Relaxed structures: Fm-3m Ir(100) on P-4m2 AlInAs2(100) [zincblende (110)]

10 cells of Ir(100) on 3 of AlInAs2(100), with [01-3] along [001]; the film is strained by +2.5% and −2.7% in the plane and +0.2% along its normal. The learned potential PET-MAD placed the film on the substrate, for up to three pairs of terminations. DFT then relaxed up to 6 Å on each side of the interface, with the rest of the substrate held and the rest of the film rigid, and the same atoms of each slab alone.

The interface (Al18As36In18Ir70), relaxed in r2SCAN+rVV10:
142
Lattice="0 5.8982 0 -12.4194 0 0 0 0 50.4" pbc="T T F"
As -10.351 4.077 7.098
As -6.212 4.077 7.098
As -2.072 4.077 7.098
In -8.281 5.458 7.752
In -4.142 5.458 7.752
In -0.002 5.458 7.752
As -8.278 1.599 9.344
As -4.139 1.599 9.344
As 0.001 1.599 9.344
Al -10.348 2.947 9.279
Al -6.208 2.947 9.279
Al -2.068 2.947 9.279
As -10.346 4.267 11.401
As -6.206 4.267 11.401
As -2.066 4.267 11.401
In -12.415 5.884 11.44
In -8.275 5.884 11.44
In -4.136 5.884 11.44
As -8.28 1.601 13.485
As -4.14 1.601 13.485
As 0 1.601 13.485
Al -10.35 2.949 13.485
Al -6.21 2.949 13.485
Al -2.07 2.949 13.485
In -8.28 0 15.555
In -4.14 0 15.555
In 0 0 15.555
As -10.35 4.297 15.555
As -6.21 4.297 15.555
As -2.07 4.297 15.555
As -8.28 1.601 17.625
As -4.14 1.601 17.625
As 0 1.601 17.625
Al -10.35 2.949 17.625
Al -6.21 2.949 17.625
Al -2.07 2.949 17.625
In -8.28 0 19.695
In -4.14 0 19.695
In 0 0 19.695
As -10.35 4.297 19.695
As -6.21 4.297 19.695
As -2.07 4.297 19.695
As -8.28 1.601 21.764
As -4.14 1.601 21.764
As 0 1.601 21.764
Al -10.35 2.949 21.764
Al -6.21 2.949 21.764
Al -2.07 2.949 21.764
In -8.28 0 23.834
In -4.14 0 23.834
In 0 0 23.834
As -10.35 4.297 23.834
As -6.21 4.297 23.834
As -2.07 4.297 23.834
As -12.346 1.72 25.807
Al -6.397 2.819 25.835
Al -2.076 2.89 25.813
As -4.201 1.643 25.867
Al -10.146 2.884 25.865
As -8.289 1.322 26.158
In -12.307 0.038 27.712
As -2.01 4.411 27.679
In -4.286 5.753 27.73
As -10.371 4.23 28.002
As -6.164 4.013 28.056
In -8.201 5.021 29.457
As -3.4 1.135 29.828
Al -2.209 3.325 29.8
As -8.688 2.08 30.236
Al -5.202 3.378 30.24
Al -11.267 3.507 30.17
As -0.098 0.86 30.287
Ir -0.765 2.805 31.721
Ir -2.042 0.374 31.778
Ir -10.665 1.574 31.788
Ir -8.176 0.344 31.877
Ir -4.553 1.552 31.907
Ir -6.97 2.744 31.925
Ir -9.447 3.946 31.899
Ir -3.299 3.945 31.908
Ir -11.919 5.108 31.938
Ir -5.755 5.113 31.963
Ir -2.633 2.156 33.743
Ir -1.395 4.515 33.748
Ir -6.38 0.992 33.804
Ir -0.172 1.007 33.771
Ir -8.857 2.148 33.788
Ir -11.31 3.322 33.782
Ir -5.124 3.343 33.8
Ir -7.583 4.51 33.808
Ir -10.077 5.699 33.781
Ir -3.881 5.695 33.793
Ir -8.234 0.387 35.708
Ir -2.014 0.398 35.687
Ir -10.715 1.559 35.715
Ir -4.492 1.574 35.701
Ir -6.984 2.741 35.729
Ir -0.774 2.754 35.686
Ir -9.467 3.926 35.697
Ir -3.237 3.925 35.691
Ir -11.95 5.108 35.674
Ir -5.741 5.114 35.711
Ir -6.361 0.979 37.622
Ir -0.151 0.979 37.622
Ir -8.845 2.159 37.622
Ir -2.635 2.159 37.622
Ir -11.329 3.339 37.622
Ir -5.119 3.339 37.622
Ir -7.603 4.518 37.622
Ir -1.393 4.518 37.622
Ir -10.087 5.698 37.622
Ir -3.877 5.698 37.622
Ir -8.223 0.389 39.555
Ir -2.013 0.389 39.555
Ir -10.707 1.568 39.555
Ir -4.497 1.568 39.555
Ir -6.981 2.748 39.555
Ir -0.771 2.748 39.555
Ir -9.465 3.928 39.555
Ir -3.255 3.928 39.555
Ir -11.948 5.107 39.555
Ir -5.739 5.107 39.555
Ir -6.36 0.977 41.483
Ir -0.15 0.977 41.483
Ir -8.844 2.157 41.483
Ir -2.634 2.157 41.483
Ir -11.327 3.336 41.483
Ir -5.118 3.336 41.483
Ir -7.602 4.516 41.483
Ir -1.392 4.516 41.483
Ir -10.085 5.696 41.483
Ir -3.876 5.696 41.483
Ir -8.221 0.387 43.312
Ir -2.011 0.387 43.312
Ir -10.704 1.566 43.312
Ir -4.495 1.566 43.312
Ir -6.979 2.746 43.312
Ir -0.769 2.746 43.312
Ir -9.463 3.926 43.312
Ir -3.253 3.926 43.312
Ir -11.946 5.105 43.312
Ir -5.737 5.105 43.312

The strained slab of Fm-3m Ir(100) alone (Ir70), relaxed in r2SCAN+rVV10:
70
Lattice="0 5.8982 0 -12.4194 0 0 0 0 25.6" pbc="T T F"
Ir -8.224 0.387 7.122
Ir -2.014 0.387 7.122
Ir -10.708 1.567 7.122
Ir -4.498 1.567 7.122
Ir -6.982 2.747 7.122
Ir -0.772 2.747 7.121
Ir -9.466 3.927 7.121
Ir -3.256 3.927 7.121
Ir -11.95 5.106 7.121
Ir -5.74 5.106 7.121
Ir -6.361 0.977 8.943
Ir -0.151 0.977 8.943
Ir -8.845 2.157 8.943
Ir -2.635 2.157 8.943
Ir -11.329 3.337 8.943
Ir -5.119 3.337 8.943
Ir -7.603 4.516 8.944
Ir -1.393 4.516 8.943
Ir -10.087 5.696 8.944
Ir -3.877 5.696 8.944
Ir -8.224 0.388 10.879
Ir -2.014 0.388 10.879
Ir -10.707 1.567 10.879
Ir -4.498 1.567 10.879
Ir -6.982 2.747 10.879
Ir -0.772 2.747 10.879
Ir -9.466 3.927 10.879
Ir -3.256 3.927 10.879
Ir -11.95 5.106 10.879
Ir -5.74 5.106 10.879
Ir -6.361 0.978 12.8
Ir -0.151 0.978 12.8
Ir -8.845 2.157 12.8
Ir -2.635 2.157 12.8
Ir -11.329 3.337 12.8
Ir -5.119 3.337 12.8
Ir -7.603 4.517 12.8
Ir -1.393 4.517 12.8
Ir -10.087 5.696 12.8
Ir -3.877 5.696 12.8
Ir -8.223 0.387 14.733
Ir -2.013 0.387 14.733
Ir -10.707 1.567 14.733
Ir -4.497 1.567 14.733
Ir -6.981 2.746 14.733
Ir -0.771 2.746 14.733
Ir -9.465 3.926 14.733
Ir -3.255 3.926 14.733
Ir -11.949 5.106 14.733
Ir -5.739 5.106 14.733
Ir -6.36 0.975 16.661
Ir -0.15 0.975 16.661
Ir -8.844 2.155 16.661
Ir -2.634 2.155 16.661
Ir -11.328 3.335 16.661
Ir -5.118 3.335 16.661
Ir -7.602 4.514 16.661
Ir -1.392 4.514 16.661
Ir -10.086 5.694 16.661
Ir -3.876 5.694 16.661
Ir -8.221 0.385 18.49
Ir -2.011 0.385 18.49
Ir -10.705 1.565 18.49
Ir -4.495 1.565 18.49
Ir -6.979 2.744 18.49
Ir -0.769 2.744 18.49
Ir -9.463 3.924 18.49
Ir -3.253 3.924 18.49
Ir -11.947 5.104 18.49
Ir -5.737 5.104 18.49

The interface (Al18As36In18Ir70), relaxed in r2SCAN+rVV10:
142
Lattice="0 5.8982 0 -12.4194 0 0 0 0 50.4" pbc="T T F"
As -8.284 1.471 6.916
As -4.144 1.471 6.916
As -0.004 1.471 6.916
Al -10.353 2.555 7.659
Al -6.213 2.555 7.659
Al -2.074 2.555 7.659
In -12.418 0.035 9.147
In -8.278 0.035 9.147
In -4.138 0.035 9.147
As -10.349 4.321 9.326
As -6.209 4.321 9.326
As -2.07 4.321 9.326
As -8.28 1.577 11.313
As -4.14 1.577 11.313
As 0 1.577 11.313
Al -10.35 2.933 11.368
Al -6.21 2.933 11.368
Al -2.07 2.933 11.368
In -8.28 0 13.411
In -4.14 0 13.411
In 0 0 13.411
As -10.35 4.297 13.411
As -6.21 4.297 13.411
As -2.07 4.297 13.411
As -8.28 1.601 15.481
As -4.14 1.601 15.481
As 0 1.601 15.481
Al -10.35 2.949 15.481
Al -6.21 2.949 15.481
Al -2.07 2.949 15.481
In -8.28 0 17.551
In -4.14 0 17.551
In 0 0 17.551
As -10.35 4.297 17.551
As -6.21 4.297 17.551
As -2.07 4.297 17.551
As -8.28 1.601 19.621
As -4.14 1.601 19.621
As 0 1.601 19.621
Al -10.35 2.949 19.621
Al -6.21 2.949 19.621
Al -2.07 2.949 19.621
In -8.28 0 21.691
In -4.14 0 21.691
In 0 0 21.691
As -10.35 4.297 21.691
As -6.21 4.297 21.691
As -2.07 4.297 21.691
As -8.28 1.601 23.761
As -4.14 1.601 23.761
As 0 1.601 23.761
Al -10.35 2.949 23.761
Al -6.21 2.949 23.761
Al -2.07 2.949 23.761
In -8.29 5.785 25.719
In -4.076 0.004 25.831
In -0.082 0.011 25.849
As -10.421 4.311 25.811
As -6.16 4.33 25.816
As -2.078 4.211 25.935
As -8.263 1.634 27.611
Al -10.389 2.853 27.796
As -4.182 1.623 27.9
Al -6.243 2.966 27.856
As -0.037 1.548 27.977
Al -2.1 2.986 28.175
In -8.342 0.439 29.852
As -9.718 3.908 29.898
In -4.926 0.386 30.049
In -11.63 0.252 30.112
As -2.429 4.442 30.303
As -6.38 3.515 30.387
Ir -8.343 2.989 31.79
Ir -4.479 4.199 31.794
Ir -10.845 4.167 32.037
Ir -7.038 5.391 31.968
Ir -0.89 5.357 32.034
Ir -9.622 0.669 32.123
Ir -3.32 0.689 32.145
Ir -5.814 1.839 32.075
Ir -2.059 2.933 32.113
Ir -12.072 1.852 32.162
Ir -11.45 0.049 33.946
Ir -5.212 0.043 33.924
Ir -7.706 1.252 33.895
Ir -10.188 2.436 33.945
Ir -3.977 2.426 33.936
Ir -6.464 3.62 33.924
Ir -8.925 4.766 33.883
Ir -1.458 1.21 33.982
Ir -0.268 3.615 33.963
Ir -2.747 4.769 33.95
Ir -9.549 0.646 35.834
Ir -5.843 1.823 35.834
Ir -8.314 3.019 35.84
Ir -7.087 5.376 35.839
Ir -3.361 0.644 35.853
Ir -12.042 1.834 35.87
Ir -2.124 3.001 35.87
Ir -10.794 4.194 35.855
Ir -4.606 4.175 35.857
Ir -0.869 5.351 35.899
Ir -11.426 0.058 37.778
Ir -5.216 0.058 37.778
Ir -7.7 1.237 37.778
Ir -1.491 1.237 37.778
Ir -10.184 2.417 37.778
Ir -3.974 2.417 37.778
Ir -6.458 3.596 37.778
Ir -0.249 3.596 37.778
Ir -8.942 4.776 37.778
Ir -2.733 4.776 37.778
Ir -9.562 0.646 39.71
Ir -3.352 0.646 39.71
Ir -12.046 1.826 39.71
Ir -5.836 1.826 39.71
Ir -8.32 3.006 39.71
Ir -2.111 3.006 39.71
Ir -10.804 4.185 39.71
Ir -4.594 4.185 39.71
Ir -7.078 5.365 39.71
Ir -0.869 5.365 39.71
Ir -11.425 0.055 41.639
Ir -5.215 0.055 41.639
Ir -7.699 1.235 41.639
Ir -1.489 1.235 41.639
Ir -10.183 2.414 41.639
Ir -3.973 2.414 41.639
Ir -6.457 3.594 41.639
Ir -0.247 3.594 41.639
Ir -8.941 4.774 41.639
Ir -2.731 4.774 41.639
Ir -9.56 0.644 43.468
Ir -3.35 0.644 43.468
Ir -12.044 1.824 43.468
Ir -5.834 1.824 43.468
Ir -8.318 3.004 43.468
Ir -2.108 3.004 43.468
Ir -10.802 4.183 43.468
Ir -4.592 4.183 43.468
Ir -7.076 5.363 43.468
Ir -0.867 5.363 43.468
